Relaxed crystal structures

FeRhAs (Pnma), relaxed in r2SCAN:
{"group": "Pnma", "cell": {"a": 6.615, "b": 3.485, "c": 7.145}, "sites": [["Rh", "4c", 0.0605, 0.25, 0.1644], ["Fe", "4c", 0.1082, 0.25, 0.5621], ["As", "4c", 0.2391, 0.25, 0.8636]]}

FeRhAs (Pnma), relaxed in PBE:
{"group": "Pnma", "cell": {"a": 6.062, "b": 3.866, "c": 7.255}, "sites": [["Fe", "4c", 0.0314, 0.25, 0.1685], ["Rh", "4c", 0.1451, 0.25, 0.5693], ["As", "4c", 0.2384, 0.25, 0.8863]]}

MgFeGe (Pnma), relaxed in r2SCAN:
{"group": "Pnma", "cell": {"a": 6.739, "b": 3.965, "c": 7.302}, "sites": [["Mg", "4c", 0.0181, 0.25, 0.1754], ["Fe", "4c", 0.1244, 0.25, 0.5495], ["Ge", "4c", 0.2699, 0.25, 0.8712]]}
